Relaxed structures: Cs2GeF2Cl4

Films of Cs2GeF2Cl4 with (100) faces were cut to different thicknesses. Each has the bulk's composition, and bare surfaces. Indices refer to the conventional cell of the ordered crystal (I4/mmm). The in-plane lattice was held at the bulk's, and all atoms relaxed.

Cs2GeF2Cl4 (I4/mmm), relaxed in HSE06:
{"group": "I4/mmm", "cell": {"a": 7.224, "c": 10.292}, "sites": [["Cl", "8h", 0.2258, 0.2258, 0], ["Cs", "4d", 0, 0.5, 0.25], ["F", "4e", 0, 0, 0.1743], ["Ge", "2a", 0, 0, 0]]}

Cs2GeF2Cl4 (I4/mmm), relaxed in PBEsol:
{"group": "I4/mmm", "cell": {"a": 7.011, "c": 10.123}, "sites": [["Cl", "8h", 0.2327, 0.2327, 0], ["Cs", "4d", 0, 0.5, 0.25], ["F", "4e", 0, 0, 0.1792], ["Ge", "2a", 0, 0, 0]]}

The (100) surface of Cs2GeF2Cl4 (I4/mmm), 3.5 Å film, relaxed in HSE06:
9
Lattice="10.2867 0 0 0 7.2281 0 0 0 16.2638" pbc="T T F"
Cl 5.143 1.988 6.488
Cl 5.143 5.24 6.488
Cs 2.928 0 8.132
Cs 7.359 0 8.132
F 3.35 3.614 8.132
Ge 5.143 3.614 8.132
F 6.936 3.614 8.132
Cl 5.143 1.988 9.776
Cl 5.143 5.24 9.776

The (100) surface of Cs2GeF2Cl4 (I4/mmm), 3.5 Å film, relaxed in PBEsol:
9
Lattice="10.1233 0 0 0 7.0114 0 0 0 16.2638" pbc="T T F"
Cl 5.062 1.883 6.483
Cl 5.062 5.129 6.483
Cs 2.861 0 8.132
Cs 7.262 0 8.132
F 3.249 3.506 8.132
Ge 5.062 3.506 8.132
F 6.874 3.506 8.132
Cl 5.062 1.883 9.78
Cl 5.062 5.129 9.78

The (100) surface of Cs2GeF2Cl4 (I4/mmm), 3.5 Å film, relaxed in r2SCAN:
9
Lattice="10.2881 0 0 0 7.0549 0 0 0 16.2638" pbc="T T F"
Cl 5.144 1.904 6.481
Cl 5.144 5.151 6.481
Cs 2.883 0 8.132
Cs 7.405 0 8.132
F 3.345 3.527 8.132
Ge 5.144 3.527 8.132
F 6.943 3.527 8.132
Cl 5.144 1.904 9.783
Cl 5.144 5.151 9.783

The (100) surface of Cs2GeF2Cl4 (I4/mmm), 7.0 Å film, relaxed in HSE06:
18
Lattice="10.2867 0 0 0 7.2281 0 0 0 19.7696" pbc="T T F"
Cl 5.143 1.999 6.746
Cl 5.143 5.229 6.746
Cs 2.751 0 8.308
Cs 7.536 0 8.308
Ge 5.143 3.614 8.325
F 3.353 3.614 8.444
F 6.934 3.614 8.444
Cl 0 1.642 9.739
Cl 0 5.587 9.739
Cl 5.143 1.972 10.031
Cl 5.143 5.256 10.031
F 1.79 0 11.326
F 8.496 0 11.326
Ge 0 0 11.445
Cs 2.393 3.614 11.461
Cs 7.894 3.614 11.461
Cl 0 1.615 13.023
Cl 0 5.613 13.023

The (100) surface of Cs2GeF2Cl4 (I4/mmm), 7.0 Å film, relaxed in PBEsol:
18
Lattice="10.1233 0 0 0 7.0114 0 0 0 19.7696" pbc="T T F"
Cl 5.062 1.891 6.758
Cl 5.062 5.12 6.758
Cs 2.695 0 8.337
Cs 7.429 0 8.337
Ge 5.062 3.506 8.341
F 3.251 3.506 8.46
F 6.873 3.506 8.46
Cl 0 1.64 9.724
Cl 0 5.371 9.724
Cl 5.062 1.865 10.046
Cl 5.062 5.146 10.046
F 1.811 0 11.309
F 8.312 0 11.309
Ge 0 0 11.428
Cs 2.367 3.506 11.433
Cs 7.756 3.506 11.433
Cl 0 1.615 13.012
Cl 0 5.397 13.012

The (100) surface of Cs2GeF2Cl4 (I4/mmm), 7.0 Å film, relaxed in r2SCAN:
18
Lattice="10.2881 0 0 0 7.0549 0 0 0 19.7696" pbc="T T F"
Cl 5.144 1.914 6.739
Cl 5.144 5.141 6.739
Cs 2.724 0 8.31
Cs 7.565 0 8.31
Ge 5.144 3.527 8.324
F 3.348 3.527 8.446
F 6.94 3.527 8.446
Cl 0 1.648 9.737
Cl 0 5.407 9.737
Cl 5.144 1.879 10.033
Cl 5.144 5.176 10.033
F 1.796 0 11.324
F 8.492 0 11.324
Ge 0 0 11.446
Cs 2.42 3.527 11.46
Cs 7.868 3.527 11.46
Cl 0 1.614 13.03
Cl 0 5.441 13.03

The (100) surface of Cs2GeF2Cl4 (I4/mmm), 10.5 Å film, relaxed in HSE06:
27
Lattice="10.2867 0 0 0 7.2281 0 0 0 23.2753" pbc="T T F"
Cl 5.143 1.985 6.524
Cl 5.143 5.243 6.524
Ge 5.143 3.614 8.093
Cs 2.754 0 8.225
Cs 7.533 0 8.225
F 3.352 3.614 8.213
F 6.934 3.614 8.213
Cl 5.143 1.974 9.791
Cl 5.143 5.254 9.791
Cl 0 1.625 9.997
Cl 0 5.603 9.997
Ge 0 0 11.638
F 1.793 0 11.638
F 8.494 0 11.638
Cs 2.599 3.614 11.638
Cs 7.688 3.614 11.638
Cl 0 1.625 13.278
Cl 0 5.603 13.278
Cl 5.143 1.974 13.485
Cl 5.143 5.254 13.485
Cs 2.754 0 15.05
Cs 7.533 0 15.05
F 3.352 3.614 15.062
F 6.934 3.614 15.062
Ge 5.143 3.614 15.182
Cl 5.143 1.985 16.751
Cl 5.143 5.243 16.751

The (100) surface of Cs2GeF2Cl4 (I4/mmm), 10.5 Å film, relaxed in PBEsol:
27
Lattice="10.1233 0 0 0 7.0114 0 0 0 23.2753" pbc="T T F"
Cl 5.062 1.877 6.609
Cl 5.062 5.134 6.609
Ge 5.062 3.506 8.184
Cs 2.697 0 8.305
Cs 7.427 0 8.305
F 3.25 3.506 8.307
F 6.873 3.506 8.307
Cl 5.062 1.868 9.878
Cl 5.062 5.143 9.878
Cl 0 1.626 9.996
Cl 0 5.385 9.996
Ge 0 0 11.638
F 1.813 0 11.638
F 8.31 0 11.638
Cs 2.556 3.506 11.638
Cs 7.567 3.506 11.638
Cl 0 1.626 13.279
Cl 0 5.385 13.279
Cl 5.062 1.868 13.397
Cl 5.062 5.143 13.397
Cs 2.697 0 14.97
Cs 7.427 0 14.97
F 3.25 3.506 14.968
F 6.873 3.506 14.968
Ge 5.062 3.506 15.091
Cl 5.062 1.877 16.666
Cl 5.062 5.134 16.666

The (100) surface of Cs2GeF2Cl4 (I4/mmm), 10.5 Å film, relaxed in r2SCAN:
27
Lattice="10.2881 0 0 0 7.0549 0 0 0 23.2753" pbc="T T F"
Cl 5.144 1.902 6.574
Cl 5.144 5.153 6.574
Ge 5.144 3.527 8.153
Cs 2.725 0 8.264
Cs 7.563 0 8.264
F 3.346 3.527 8.274
F 6.942 3.527 8.274
Cl 5.144 1.884 9.848
Cl 5.144 5.171 9.848
Cl 0 1.631 9.995
Cl 0 5.424 9.995
Ge 0 0 11.638
F 1.798 0 11.638
F 8.49 0 11.638
Cs 2.602 3.527 11.638
Cs 7.686 3.527 11.638
Cl 0 1.631 13.281
Cl 0 5.424 13.281
Cl 5.144 1.884 13.427
Cl 5.144 5.171 13.427
Cs 2.725 0 15.012
Cs 7.563 0 15.012
F 3.346 3.527 15.001
F 6.942 3.527 15.001
Ge 5.144 3.527 15.123
Cl 5.144 1.902 16.702
Cl 5.144 5.153 16.702

The (100) surface of Cs2GeF2Cl4 (I4/mmm), 14.0 Å film, relaxed in HSE06:
36
Lattice="10.2867 0 0 0 7.2281 0 0 0 26.7811" pbc="T T F"
Cl 5.143 1.993 6.578
Cl 5.143 5.235 6.578
Cs 2.758 0 8.217
Cs 7.529 0 8.217
Ge 5.143 3.614 8.153
F 3.354 3.614 8.28
F 6.932 3.614 8.28
Cl 0 1.638 9.794
Cl 0 5.59 9.794
Cl 5.143 1.968 9.85
Cl 5.143 5.26 9.85
Ge 0 0 11.433
F 1.795 0 11.405
F 8.492 0 11.405
Cs 2.569 3.614 11.56
Cs 7.718 3.614 11.56
Cl 0 1.616 13.063
Cl 0 5.612 13.063
Cl 5.143 1.998 13.718
Cl 5.143 5.23 13.718
Cs 2.575 0 15.221
Cs 7.712 0 15.221
Ge 5.143 3.614 15.348
F 3.348 3.614 15.376
F 6.938 3.614 15.376
Cl 0 1.646 16.931
Cl 0 5.582 16.931
Cl 5.143 1.976 16.987
Cl 5.143 5.252 16.987
F 1.789 0 18.501
F 8.498 0 18.501
Ge 0 0 18.628
Cs 2.386 3.614 18.564
Cs 7.901 3.614 18.564
Cl 0 1.621 20.203
Cl 0 5.607 20.203

The (100) surface of Cs2GeF2Cl4 (I4/mmm), 14.0 Å film, relaxed in PBEsol:
36
Lattice="10.1233 0 0 0 7.0114 0 0 0 26.7811" pbc="T T F"
Cl 5.062 1.886 6.688
Cl 5.062 5.126 6.688
Cs 2.699 0 8.328
Cs 7.424 0 8.328
Ge 5.062 3.506 8.27
F 3.252 3.506 8.398
F 6.872 3.506 8.398
Cl 0 1.641 9.849
Cl 0 5.37 9.849
Cl 5.062 1.86 9.964
Cl 5.062 5.151 9.964
Ge 0 0 11.487
F 1.815 0 11.46
F 8.308 0 11.46
Cs 2.532 3.506 11.606
Cs 7.591 3.506 11.606
Cl 0 1.615 13.122
Cl 0 5.397 13.122
Cl 5.062 1.891 13.659
Cl 5.062 5.121 13.659
Cs 2.529 0 15.176
Cs 7.594 0 15.176
F 3.247 3.506 15.322
Ge 5.062 3.506 15.294
F 6.877 3.506 15.322
Cl 0 1.646 16.817
Cl 0 5.366 16.817
Cl 5.062 1.865 16.932
Cl 5.062 5.147 16.932
F 1.81 0 18.384
F 8.313 0 18.384
Ge 0 0 18.511
Cs 2.363 3.506 18.453
Cs 7.76 3.506 18.453
Cl 0 1.62 20.093
Cl 0 5.391 20.093

The (100) surface of Cs2GeF2Cl4 (I4/mmm), 14.0 Å film, relaxed in r2SCAN:
36
Lattice="10.2881 0 0 0 7.0549 0 0 0 26.7811" pbc="T T F"
Cl 5.144 1.908 6.642
Cl 5.144 5.146 6.642
Ge 5.144 3.527 8.225
Cs 2.729 0 8.279
Cs 7.559 0 8.279
F 3.348 3.527 8.353
F 6.94 3.527 8.353
Cl 0 1.644 9.85
Cl 5.144 1.877 9.923
Cl 5.144 5.178 9.923
Cl 0 5.411 9.85
Ge 0 0 11.493
F 1.801 0 11.466
F 8.487 0 11.466
Cs 2.578 3.527 11.603
Cs 7.71 3.527 11.603
Cl 0 1.619 13.126
Cl 0 5.436 13.126
Cl 5.144 1.908 13.655
Cl 5.144 5.147 13.655
Cs 2.566 0 15.178
Cs 7.722 0 15.178
F 3.343 3.527 15.315
Ge 5.144 3.527 15.288
F 6.945 3.527 15.315
Cl 0 1.651 16.858
Cl 5.144 1.884 16.931
Cl 5.144 5.171 16.931
Cl 0 5.404 16.858
F 1.796 0 18.428
F 8.492 0 18.428
Cs 2.415 3.527 18.502
Cs 7.873 3.527 18.502
Ge 0 0 18.556
Cl 0 1.619 20.139
Cl 0 5.436 20.139
